Relaxed structures: I-42d CuAlSe2(101) on Pnma SrCaSi(100)

4 cells of CuAlSe2(101) on 3 of SrCaSi(100), with [13-1] along [011]; the film is strained by +0.9% and −3.4% in the plane and +1.5% along its normal. The learned potential PET-MAD placed the film on the substrate, for up to three pairs of terminations. DFT then relaxed up to 6 Å on each side of the interface, with the rest of the substrate held and the rest of the film rigid, and the same atoms of each slab alone.

The interface (40 Al, 36 Ca, 40 Cu, 80 Se, 36 Si and 36 Sr atoms), relaxed in r2SCAN+rVV10:
268
Lattice="4.911 9.1053 0 -9.8219 9.1053 0 0 0 61.44" pbc="T T F"
Sr -3.683 7.402 6.559
Sr 1.228 7.402 6.559
Sr -3.683 16.507 6.559
Ca -3.689 3.647 7.192
Ca 1.222 3.647 7.192
Ca -3.689 12.752 7.192
Si -1.227 5.574 7.803
Si -6.138 14.679 7.803
Si -1.227 14.679 7.803
Si -8.596 10.054 8.38
Si -3.685 10.054 8.38
Si 1.226 10.054 8.38
Ca -6.138 8.548 8.956
Ca -1.227 8.548 8.956
Ca 3.684 8.548 8.956
Sr -1.226 2.92 9.913
Sr -6.137 12.025 9.913
Sr -1.226 12.025 9.913
Sr -3.682 6.197 10.287
Sr 1.229 6.197 10.287
Sr -3.682 15.303 10.287
Ca -8.595 9.768 11.367
Ca -3.684 9.768 11.367
Ca 1.227 9.768 11.367
Si -6.139 8.139 12.001
Si -1.228 8.139 12.001
Si 3.683 8.139 12.001
Si -3.683 3.587 12.274
Si 1.228 3.587 12.274
Si -3.683 12.692 12.274
Ca -1.228 5.227 12.962
Ca -6.139 14.332 12.962
Ca -1.228 14.332 12.962
Sr -1.228 1.633 13.981
Sr -6.139 10.739 13.981
Sr -1.228 10.739 13.981
Sr -3.683 7.472 14.327
Sr 1.228 7.472 14.327
Sr -3.683 16.578 14.327
Ca -3.683 3.878 15.346
Ca 1.228 3.878 15.346
Ca -3.683 12.984 15.346
Si -1.228 5.519 16.034
Si -6.139 14.624 16.034
Si -1.228 14.624 16.034
Si -8.594 10.071 16.307
Si -3.683 10.071 16.307
Si 1.228 10.071 16.307
Ca -6.139 8.431 16.995
Ca -1.228 8.431 16.995
Ca 3.683 8.431 16.995
Sr -1.228 2.92 18.014
Sr -6.139 12.025 18.014
Sr -1.228 12.025 18.014
Sr -3.683 6.186 18.36
Sr 1.228 6.186 18.36
Sr -3.683 15.291 18.36
Ca -8.594 9.78 19.379
Ca -3.683 9.78 19.379
Ca 1.228 9.78 19.379
Si -6.139 8.139 20.067
Si -1.228 8.139 20.067
Si 3.683 8.139 20.067
Si -3.683 3.587 20.34
Si 1.228 3.587 20.34
Si -3.683 12.692 20.34
Ca -1.228 5.227 21.028
Ca -6.139 14.332 21.028
Ca -1.228 14.332 21.028
Sr -1.228 1.633 22.048
Sr -6.139 10.739 22.048
Sr -1.228 10.739 22.048
Sr -3.683 7.472 22.393
Sr 1.228 7.472 22.393
Sr -3.683 16.578 22.393
Ca -3.683 3.878 23.412
Ca 1.228 3.878 23.412
Ca -3.683 12.984 23.412
Si -1.228 5.519 24.101
Si -6.139 14.624 24.101
Si -1.228 14.624 24.101
Si -8.594 10.071 24.373
Si -3.683 10.071 24.373
Si 1.228 10.071 24.373
Ca 3.62 8.437 24.931
Ca -1.201 8.468 24.98
Ca -6.068 8.407 25.204
Sr -1.182 2.877 26.099
Sr -6.123 11.982 26.088
Sr -1.38 12.141 26.082
Sr 1.175 6.089 26.271
Sr -3.856 15.234 26.384
Sr -3.617 6.276 26.452
Ca 1.165 9.995 27.28
Ca -8.632 9.363 27.597
Si 3.348 8.04 27.818
Ca -3.364 9.777 27.845
Si -0.944 7.983 27.953
Si -3.891 3.761 28.105
Si -5.773 8.034 28.274
Si -3.978 12.908 28.366
Si 1.039 3.163 28.455
Al 1.235 7.698 29.071
Ca -1.461 5.261 29.306
Ca -1.396 14.317 29.336
Ca -6.409 14.597 29.336
Sr -6.099 10.979 29.736
Se -3.162 2.933 30.283
Sr 4.058 9.809 30.406
Sr -0.47 10.01 30.635
Se -3.91 16.251 30.616
Al -4.711 7.754 30.692
Se -3.579 9.865 30.806
Al 0.902 3.427 30.873
Se 0.932 5.903 30.908
Al -4.126 13.696 30.882
Se -2.713 6.468 31.642
Se -2.106 12.99 31.971
Se -7.728 10.701 32.102
Se 2.106 8.824 32.232
Al -2.916 4.228 32.409
Al -8.001 8.309 32.566
Se -0.823 3.136 32.844
Al 2.14 6.594 32.882
Al -2.895 10.867 32.887
Se -5.826 7.504 32.958
Se -5.828 14.195 32.966
Se -1.028 9.67 33.458
Cu -1.632 7.382 33.652
Cu -6.589 12.095 33.725
Cu 3.515 10.027 33.751
Cu -1.407 14.41 33.81
Se -4.34 4.029 34.353
Se 0.404 6.283 34.492
Se -4.613 10.911 34.485
Se -4.522 17.636 34.463
Cu -5.048 15.317 34.949
Cu -0.101 3.967 34.99
Cu -4.987 8.564 34.981
Cu 0.055 10.932 35.127
Se -2.995 7.406 35.682
Se 2.016 9.712 35.695
Se -7.928 11.975 35.714
Se -2.958 14.262 35.659
Al -3.476 5.157 36.299
Al 1.435 7.433 36.299
Al -8.387 9.709 36.299
Al -3.476 11.986 36.299
Se -1.5 3.995 36.947
Se -6.411 8.548 36.947
Se -1.5 10.824 36.947
Se -6.411 15.377 36.947
Al -2.013 8.564 37.571
Al 2.898 10.84 37.571
Al -6.924 13.116 37.571
Al -2.013 15.393 37.571
Se -0.025 0.587 38.194
Se -4.936 5.139 38.194
Se -0.025 7.416 38.194
Se -4.936 11.968 38.194
Cu -0.543 5.151 38.823
Cu -5.454 9.703 38.823
Cu -0.543 11.98 38.823
Cu -5.454 16.532 38.823
Se 1.449 3.99 39.473
Se -3.462 8.543 39.473
Se 1.449 10.819 39.473
Se -3.462 15.372 39.473
Cu -3.964 6.268 40.077
Cu 0.947 8.544 40.077
Cu -8.875 10.821 40.077
Cu -3.964 13.097 40.077
Se -1.98 5.101 40.751
Se 2.93 7.377 40.751
Se -6.891 9.653 40.751
Se -1.98 11.93 40.751
Al -2.474 2.835 41.349
Al 2.437 5.111 41.349
Al -7.385 7.388 41.349
Al -2.474 9.664 41.349
Se -0.498 1.673 41.996
Se -5.409 6.226 41.996
Se -0.498 8.502 41.996
Se -5.409 13.055 41.996
Al -1.011 6.242 42.62
Al 3.9 8.518 42.62
Al -5.922 10.794 42.62
Al -1.011 13.071 42.62
Se 0.977 5.094 43.243
Se -3.934 9.646 43.243
Se 0.977 11.923 43.243
Se -3.934 16.475 43.243
Cu 0.459 2.829 43.873
Cu -4.452 7.381 43.873
Cu 0.459 9.658 43.873
Cu -4.452 14.21 43.873
Se -2.46 6.221 44.522
Se 2.451 8.497 44.522
Se -7.371 10.773 44.522
Se -2.46 13.05 44.522
Cu -2.962 3.946 45.127
Cu 1.949 6.222 45.127
Cu -7.873 8.499 45.127
Cu -2.962 10.775 45.127
Se -0.978 2.779 45.8
Se -5.889 7.331 45.8
Se -0.978 9.608 45.8
Se -5.889 14.16 45.8
Al -1.473 7.342 46.398
Al 3.438 9.618 46.398
Al -6.383 11.895 46.398
Al -1.473 14.171 46.398
Se 0.504 6.18 47.045
Se -4.407 10.733 47.045
Se 0.504 13.009 47.045
Se -4.407 17.562 47.045
Al -0.009 3.92 47.669
Al -4.92 8.472 47.669
Al -0.009 10.749 47.669
Al -4.92 15.301 47.669
Se -2.932 7.324 48.293
Se 1.979 9.601 48.293
Se -7.843 11.877 48.293
Se -2.932 14.153 48.293
Cu -3.45 5.059 48.922
Cu 1.461 7.336 48.922
Cu -8.361 9.612 48.922
Cu -3.45 11.888 48.922
Se -1.458 3.899 49.572
Se -6.369 8.451 49.572
Se -1.458 10.728 49.572
Se -6.369 15.28 49.572
Cu -1.942 8.455 50.166
Cu 2.969 10.731 50.166
Cu -6.853 13.007 50.166
Cu -1.942 15.284 50.166
Se 0.035 0.463 50.855
Se -4.876 5.015 50.855
Se 0.035 7.292 50.855
Se -4.876 11.844 50.855
Al -0.481 5.037 51.445
Al -5.392 9.59 51.445
Al -0.481 11.866 51.445
Al -5.392 16.419 51.445
Se 1.479 3.802 52.044
Se -3.432 8.355 52.044
Se 1.479 10.631 52.044
Se -3.432 15.184 52.044
Al -4 6.112 52.848
Al 0.911 8.389 52.848
Al -8.911 10.665 52.848
Al -4 12.941 52.848
Se -1.978 4.837 53.303
Se 2.933 7.113 53.303
Se -6.889 9.389 53.303
Se -1.978 11.666 53.303
Cu -1.908 2.35 53.607
Cu -6.819 6.903 53.607
Cu -1.908 9.18 53.607
Cu -6.819 13.732 53.607
Cu -1.063 6.723 54.172
Cu 3.847 9 54.172
Cu -5.974 11.276 54.172
Cu -1.063 13.552 54.172
Se -0.126 1.774 54.964
Se -5.037 6.327 54.964
Se -0.126 8.603 54.964
Se -5.037 13.155 54.964

The strained slab of I-42d CuAlSe2(101) alone (40 Al, 40 Cu and 80 Se atoms), relaxed in r2SCAN+rVV10:
160
Lattice="4.911 9.1053 0 -9.8219 9.1053 0 0 0 38.4" pbc="T T F"
Se 0.971 5.128 7.067
Se -3.941 9.681 7.066
Se 0.972 11.957 7.068
Se -3.941 16.51 7.066
Se -2.381 6.231 8.011
Se 2.531 8.507 8.011
Se -7.292 10.783 8.011
Se -2.382 13.059 8.011
Al 0.845 3.24 8.363
Al -4.066 7.794 8.363
Al 0.845 10.068 8.363
Al -4.066 14.623 8.363
Al -3.02 4.086 8.827
Al 1.89 6.363 8.826
Al -7.932 8.638 8.826
Al -3.021 10.915 8.826
Se -1.093 2.84 9.627
Se -6.004 7.393 9.627
Se -1.093 9.669 9.627
Se -6.004 14.222 9.626
Cu -1.691 7.352 9.995
Cu 3.221 9.628 9.995
Cu -6.601 11.905 9.995
Cu -1.691 14.181 9.995
Se 0.435 6.348 10.761
Se -4.476 10.901 10.761
Se 0.434 13.177 10.761
Se -4.476 17.73 10.761
Cu -0.016 4.069 11.365
Cu -4.927 8.622 11.365
Cu -0.016 10.898 11.365
Cu -4.927 15.451 11.365
Se -2.968 7.401 12.057
Se 1.943 9.677 12.057
Se -7.879 11.954 12.056
Se -2.968 14.23 12.056
Al -3.464 5.138 12.655
Al 1.447 7.415 12.655
Al -8.375 9.691 12.655
Al -3.464 11.967 12.655
Se -1.488 3.977 13.303
Se -6.399 8.53 13.303
Se -1.488 10.806 13.303
Se -6.399 15.359 13.303
Al -2.001 8.545 13.927
Al 2.91 10.821 13.927
Al -6.912 13.098 13.927
Al -2.001 15.374 13.927
Se -0.013 0.568 14.55
Se -4.924 5.121 14.55
Se -0.013 7.397 14.55
Se -4.924 11.95 14.55
Cu -0.531 5.132 15.179
Cu -5.442 9.685 15.179
Cu -0.531 11.961 15.179
Cu -5.442 16.514 15.179
Se 1.461 3.971 15.829
Se -3.45 8.524 15.829
Se 1.461 10.8 15.829
Se -3.45 15.353 15.829
Cu -3.952 6.25 16.433
Cu 0.959 8.526 16.433
Cu -8.863 10.802 16.433
Cu -3.952 13.079 16.433
Se -1.968 5.082 17.107
Se 2.943 7.359 17.107
Se -6.879 9.635 17.107
Se -1.968 11.911 17.107
Al -2.462 2.816 17.704
Al 2.449 5.093 17.704
Al -7.373 7.369 17.704
Al -2.462 9.645 17.704
Se -0.486 1.655 18.352
Se -5.397 6.207 18.352
Se -0.486 8.484 18.352
Se -5.397 13.037 18.352
Al -0.999 6.223 18.976
Al 3.912 8.499 18.976
Al -5.91 10.776 18.976
Al -0.999 13.052 18.976
Se 0.989 5.075 19.599
Se -3.922 9.628 19.599
Se 0.989 11.904 19.599
Se -3.922 16.457 19.599
Cu 0.471 2.81 20.229
Cu -4.44 7.363 20.229
Cu 0.471 9.639 20.229
Cu -4.44 14.192 20.229
Se -2.448 6.202 20.878
Se 2.463 8.478 20.878
Se -7.359 10.755 20.878
Se -2.448 13.031 20.878
Cu -2.95 3.927 21.483
Cu 1.961 6.204 21.483
Cu -7.861 8.48 21.483
Cu -2.95 10.757 21.483
Se -0.966 2.76 22.156
Se -5.877 7.313 22.156
Se -0.966 9.589 22.156
Se -5.877 14.142 22.156
Al -1.46 7.323 22.754
Al 3.451 9.6 22.754
Al -6.371 11.876 22.754
Al -1.46 14.152 22.754
Se 0.516 6.162 23.401
Se -4.395 10.714 23.401
Se 0.516 12.991 23.401
Se -4.395 17.544 23.401
Al 0.003 3.901 24.025
Al -4.908 8.454 24.025
Al 0.003 10.73 24.025
Al -4.908 15.283 24.025
Se -2.92 7.306 24.649
Se 1.991 9.582 24.649
Se -7.831 11.858 24.649
Se -2.92 14.135 24.649
Cu -3.438 5.041 25.278
Cu 1.473 7.317 25.278
Cu -8.349 9.593 25.278
Cu -3.438 11.87 25.278
Se -1.446 3.88 25.928
Se -6.357 8.433 25.928
Se -1.446 10.709 25.928
Se -6.357 15.262 25.928
Cu -1.93 8.436 26.523
Cu 2.981 10.712 26.523
Cu -6.841 12.989 26.523
Cu -1.93 15.265 26.523
Se 0.047 0.444 27.211
Se -4.864 4.997 27.211
Se 0.047 7.273 27.211
Se -4.864 11.825 27.211
Al -0.468 5.018 27.801
Al -5.379 9.571 27.801
Al -0.468 11.847 27.801
Al -5.379 16.4 27.801
Se 1.491 3.784 28.4
Se -3.42 8.336 28.4
Se 1.491 10.613 28.4
Se -3.42 15.165 28.4
Al -3.988 6.094 29.204
Al 0.923 8.37 29.204
Al -8.899 10.646 29.204
Al -3.988 12.923 29.204
Se -1.966 4.818 29.659
Se 2.945 7.095 29.659
Se -6.877 9.371 29.659
Se -1.966 11.647 29.659
Cu -1.896 2.332 29.963
Cu -6.807 6.885 29.963
Cu -1.896 9.161 29.963
Cu -6.807 13.714 29.963
Cu -1.051 6.705 30.528
Cu 3.86 8.981 30.528
Cu -5.962 11.257 30.528
Cu -1.051 13.534 30.528
Se -0.113 1.755 31.32
Se -5.024 6.308 31.32
Se -0.113 8.584 31.32
Se -5.024 13.137 31.32
